Relaxed structures: Fm-3m CoSi2(111) on P63mc AlN(10-10)

8 cells of CoSi2(111) on 6 of AlN(10-10), with [1-21] along [1-210]; the film is strained by −0.7% and −4.6% in the plane and +2.4% along its normal. The learned potential PET-MAD placed the film on the substrate, for up to three pairs of terminations. DFT then relaxed up to 6 Å on each side of the interface, with the rest of the substrate held and the rest of the film rigid, and the same atoms of each slab alone.

The interface (84 Al, 32 Co, 84 N and 64 Si atoms), relaxed in r2SCAN+rVV10:
264
Lattice="6.2031 0 0 0 14.9154 0 0 0 43.2" pbc="T T F"
N 3.1 3.088 6.73
N 6.202 3.088 6.73
N 3.1 8.06 6.73
N 6.202 8.06 6.73
N 3.1 13.032 6.73
N 6.202 13.032 6.73
Al 3.099 4.838 6.926
Al 6.2 4.838 6.926
Al 3.099 9.81 6.926
Al 6.2 9.81 6.926
Al 3.099 14.782 6.926
Al 6.2 14.782 6.926
Al 1.55 2.504 7.496
Al 4.652 2.504 7.496
Al 1.55 7.476 7.496
Al 4.652 7.476 7.496
Al 1.55 12.448 7.496
Al 4.652 12.448 7.496
N 1.548 0.605 7.559
N 4.65 0.605 7.559
N 1.548 5.576 7.559
N 4.65 5.576 7.559
N 1.548 10.548 7.559
N 4.65 10.548 7.559
N 1.55 3.065 9.37
N 4.651 3.065 9.37
Al 1.55 4.949 9.406
Al 4.651 4.949 9.406
N 1.55 8.037 9.37
N 4.651 8.037 9.37
Al 1.55 9.921 9.406
Al 4.651 9.921 9.406
N 1.55 13.008 9.37
N 4.651 13.008 9.37
Al 1.55 14.893 9.406
Al 4.651 14.893 9.406
N 3.1 0.586 10.256
N 6.202 0.586 10.256
Al 3.101 2.49 10.252
Al 6.202 2.49 10.252
N 3.1 5.558 10.256
N 6.202 5.558 10.256
Al 3.101 7.461 10.252
Al 6.202 7.461 10.252
N 3.1 10.53 10.256
N 6.202 10.53 10.256
Al 3.101 12.433 10.252
Al 6.202 12.433 10.252
N 0 3.066 12.05
N 3.102 3.066 12.05
Al 0 4.963 12.05
Al 3.102 4.963 12.05
N 0 8.038 12.05
N 3.102 8.038 12.05
Al 0 9.935 12.05
Al 3.102 9.935 12.05
N 0 13.01 12.05
N 3.102 13.01 12.05
Al 0 14.907 12.05
Al 3.102 14.907 12.05
N 1.551 0.58 12.946
N 4.652 0.58 12.946
Al 1.551 2.478 12.946
Al 4.652 2.478 12.946
N 1.551 5.552 12.946
N 4.652 5.552 12.946
Al 1.551 7.449 12.946
Al 4.652 7.449 12.946
N 1.551 10.524 12.946
N 4.652 10.524 12.946
Al 1.551 12.421 12.946
Al 4.652 12.421 12.946
N 1.551 3.066 14.736
N 4.652 3.066 14.736
Al 1.551 4.963 14.736
Al 4.652 4.963 14.736
N 1.551 8.038 14.736
N 4.652 8.038 14.736
Al 1.551 9.935 14.736
Al 4.652 9.935 14.736
N 1.551 13.01 14.736
N 4.652 13.01 14.736
Al 1.551 14.907 14.736
Al 4.652 14.907 14.736
N 0 0.58 15.632
N 3.102 0.58 15.632
Al 0 2.478 15.632
Al 3.102 2.478 15.632
N 0 5.552 15.632
N 3.102 5.552 15.632
Al 0 7.449 15.632
Al 3.102 7.449 15.632
N 0 10.524 15.632
N 3.102 10.524 15.632
Al 0 12.421 15.632
Al 3.102 12.421 15.632
N 0 3.066 17.422
N 3.102 3.066 17.422
Al 0 4.963 17.422
Al 3.102 4.963 17.422
N 0 8.038 17.422
N 3.102 8.038 17.422
Al 0 9.935 17.422
Al 3.102 9.935 17.422
N 0 13.01 17.422
N 3.102 13.01 17.422
Al 0 14.907 17.422
Al 3.102 14.907 17.422
N 1.551 0.58 18.318
N 4.652 0.58 18.318
Al 1.551 2.478 18.318
Al 4.652 2.478 18.318
N 1.551 5.552 18.318
N 4.652 5.552 18.318
Al 1.551 7.449 18.318
Al 4.652 7.449 18.318
N 1.551 10.524 18.318
N 4.652 10.524 18.318
Al 1.551 12.421 18.318
Al 4.652 12.421 18.318
N 1.539 3.071 20.105
N 4.643 3.071 20.102
Al 1.561 4.966 20.107
Al 4.66 4.966 20.113
N 1.559 8.042 20.111
N 4.652 8.038 20.111
Al 1.563 9.94 20.121
Al 4.664 9.938 20.114
N 1.539 13.004 20.1
N 4.643 13.009 20.104
Al 1.546 14.904 20.109
Al 4.64 14.906 20.117
N 3.089 0.581 21.02
N 6.198 0.584 20.992
Al 3.092 2.469 20.985
Al 6.184 2.472 20.996
N 0.015 5.554 21.012
N 3.112 5.564 21.015
Al 0.006 7.454 20.996
Al 3.101 7.463 21.024
N 0.013 10.533 21.02
N 3.118 10.521 21.03
Al 3.091 12.423 20.991
Al 6.191 12.431 21.004
N 3.028 13.04 22.749
Al 0.031 0.009 22.792
Al 3.028 0.006 22.843
N 6.156 3.048 22.796
N 3.062 3.062 22.758
Al 0.058 4.92 22.789
Al 3.111 4.932 22.786
N 3.12 8.049 22.84
N 6.172 8.056 22.77
Al 3.185 9.949 22.838
Al 0.001 9.95 22.814
N 6.191 13.049 22.782
Al 1.504 2.444 23.62
N 1.507 0.599 23.721
N 4.654 0.563 23.654
N 4.705 5.423 23.68
N 1.593 5.619 23.667
Al 4.655 7.352 23.671
N 1.601 10.48 23.704
N 4.712 10.713 23.671
Al 1.501 12.405 23.684
Al 4.592 12.665 23.681
Al 4.574 2.477 23.75
Al 1.509 7.566 23.754
Si 4.966 0.348 25.437
Si 4.76 4.647 25.374
Si 1.667 5.709 25.48
Si 1.695 9.946 25.466
Si 4.78 11.033 25.454
Si 2.03 13.36 25.867
Si 2.052 2.418 25.958
Si 5.076 7.9 25.951
Co 1 0.425 26.056
Co 4.243 2.562 26.231
Co 1.123 7.847 26.236
Co 4.229 13.17 26.214
Co 0.538 4.033 26.381
Co 0.571 11.685 26.393
Co 3.663 6.187 26.494
Co 3.689 9.559 26.556
Si 3.123 0.411 27.069
Si 5.958 6.014 27.213
Si 5.997 9.715 27.239
Si 2.851 11.52 27.236
Si 6.127 2.079 27.285
Si 2.881 4.238 27.252
Si 6.139 13.646 27.261
Si 2.864 7.871 27.592
Si 3.981 13.402 28.645
Si 3.982 2.327 28.664
Si 0.788 4.113 28.73
Si 0.793 11.618 28.74
Si 0.918 0.407 28.766
Si 3.882 6.014 28.832
Si 0.783 7.858 28.785
Si 3.881 9.729 28.848
Co 3.021 0.407 29.393
Co 6.065 2.224 29.55
Co 2.906 4.116 29.536
Co 6.002 5.986 29.509
Co 6.008 9.74 29.525
Co 2.905 11.629 29.545
Co 6.062 13.508 29.539
Co 2.87 7.862 29.714
Si 1.971 2.239 30.421
Si 5.026 4.101 30.412
Si 1.888 5.958 30.442
Si 5.016 7.863 30.439
Si 1.895 9.773 30.441
Si 5.025 11.634 30.405
Si 1.968 13.499 30.423
Si 5.049 0.407 30.455
Si 2.936 0.408 31.894
Si 6.038 2.273 31.894
Si 2.936 4.137 31.894
Si 6.038 6.002 31.894
Si 2.936 7.866 31.894
Si 6.038 9.731 31.894
Si 2.936 11.595 31.894
Si 6.038 13.46 31.894
Co 5.036 0.408 32.727
Co 1.934 2.272 32.727
Co 5.036 4.137 32.727
Co 1.934 6.001 32.727
Co 5.036 7.866 32.727
Co 1.934 9.73 32.727
Co 5.036 11.594 32.727
Co 1.934 13.459 32.727
Si 0.932 0.408 33.557
Si 4.033 2.273 33.557
Si 0.932 4.137 33.557
Si 4.033 6.002 33.557
Si 0.932 7.866 33.557
Si 4.033 9.73 33.557
Si 0.932 11.595 33.557
Si 4.033 13.459 33.557
Si 5.04 0.41 35.024
Si 1.938 2.274 35.024
Si 5.04 4.138 35.024
Si 1.938 6.003 35.024
Si 5.04 7.867 35.024
Si 1.938 9.732 35.024
Si 5.04 11.596 35.024
Si 1.938 13.46 35.024
Co 0.929 0.408 35.87
Co 4.031 2.273 35.87
Co 0.929 4.137 35.87
Co 4.031 6.002 35.87
Co 0.929 7.866 35.87
Co 4.031 9.73 35.87
Co 0.929 11.595 35.87
Co 4.031 13.459 35.87
Si 3.024 0.411 36.54
Si 6.126 2.276 36.54
Si 3.024 4.14 36.54
Si 6.126 6.005 36.54
Si 3.024 7.869 36.54
Si 6.126 9.733 36.54
Si 3.024 11.598 36.54
Si 6.126 13.462 36.54

The strained slab of Fm-3m CoSi2(111) alone (32 Co and 64 Si atoms), relaxed in r2SCAN+rVV10:
96
Lattice="6.2031 0 0 0 14.9154 0 0 0 24" pbc="T T F"
Si 4.96 0.401 6.519
Si 1.859 2.265 6.519
Si 4.96 4.129 6.519
Si 1.859 5.994 6.519
Si 4.96 7.858 6.519
Si 1.859 9.722 6.519
Si 4.96 11.587 6.519
Si 1.859 13.451 6.519
Co 0.859 0.4 7.263
Co 3.96 2.265 7.263
Co 0.859 4.129 7.263
Co 3.961 5.994 7.263
Co 0.859 7.858 7.263
Co 3.961 9.723 7.263
Co 0.859 11.587 7.263
Co 3.961 13.451 7.263
Si 2.955 0.4 8.113
Si 6.056 2.265 8.113
Si 2.955 4.129 8.113
Si 6.056 5.994 8.113
Si 2.955 7.858 8.112
Si 6.056 9.723 8.113
Si 2.955 11.587 8.113
Si 6.056 13.451 8.113
Si 0.845 0.401 9.572
Si 3.946 2.265 9.572
Si 0.845 4.129 9.572
Si 3.946 5.994 9.572
Si 0.845 7.858 9.572
Si 3.946 9.723 9.572
Si 0.845 11.587 9.572
Si 3.946 13.452 9.572
Co 2.948 0.401 10.421
Co 6.049 2.265 10.421
Co 2.948 4.129 10.421
Co 6.049 5.994 10.421
Co 2.948 7.858 10.421
Co 6.049 9.723 10.421
Co 2.948 11.587 10.421
Co 6.049 13.452 10.421
Si 5.054 0.401 11.256
Si 1.952 2.265 11.256
Si 5.054 4.129 11.256
Si 1.952 5.994 11.256
Si 5.054 7.858 11.256
Si 1.952 9.723 11.256
Si 5.054 11.587 11.256
Si 1.952 13.452 11.256
Si 2.952 0.401 12.73
Si 6.054 2.265 12.73
Si 2.952 4.13 12.73
Si 6.054 5.994 12.73
Si 2.952 7.859 12.73
Si 6.054 9.723 12.73
Si 2.952 11.587 12.73
Si 6.054 13.452 12.73
Co 5.051 0.4 13.563
Co 1.95 2.265 13.563
Co 5.051 4.129 13.563
Co 1.95 5.994 13.563
Co 5.051 7.858 13.563
Co 1.95 9.722 13.563
Co 5.051 11.587 13.563
Co 1.95 13.451 13.563
Si 0.947 0.401 14.393
Si 4.049 2.265 14.393
Si 0.947 4.129 14.393
Si 4.049 5.994 14.393
Si 0.947 7.858 14.393
Si 4.049 9.723 14.393
Si 0.947 11.587 14.393
Si 4.049 13.452 14.393
Si 5.056 0.402 15.86
Si 1.954 2.266 15.86
Si 5.056 4.131 15.86
Si 1.954 5.995 15.86
Si 5.056 7.86 15.86
Si 1.954 9.724 15.86
Si 5.056 11.588 15.86
Si 1.954 13.453 15.86
Co 0.945 0.401 16.706
Co 4.047 2.265 16.706
Co 0.945 4.129 16.706
Co 4.047 5.994 16.706
Co 0.945 7.858 16.706
Co 4.047 9.723 16.706
Co 0.945 11.587 16.706
Co 4.047 13.452 16.706
Si 3.04 0.404 17.376
Si 6.141 2.268 17.376
Si 3.04 4.132 17.376
Si 6.141 5.997 17.376
Si 3.04 7.861 17.376
Si 6.141 9.726 17.376
Si 3.04 11.59 17.376
Si 6.141 13.455 17.376
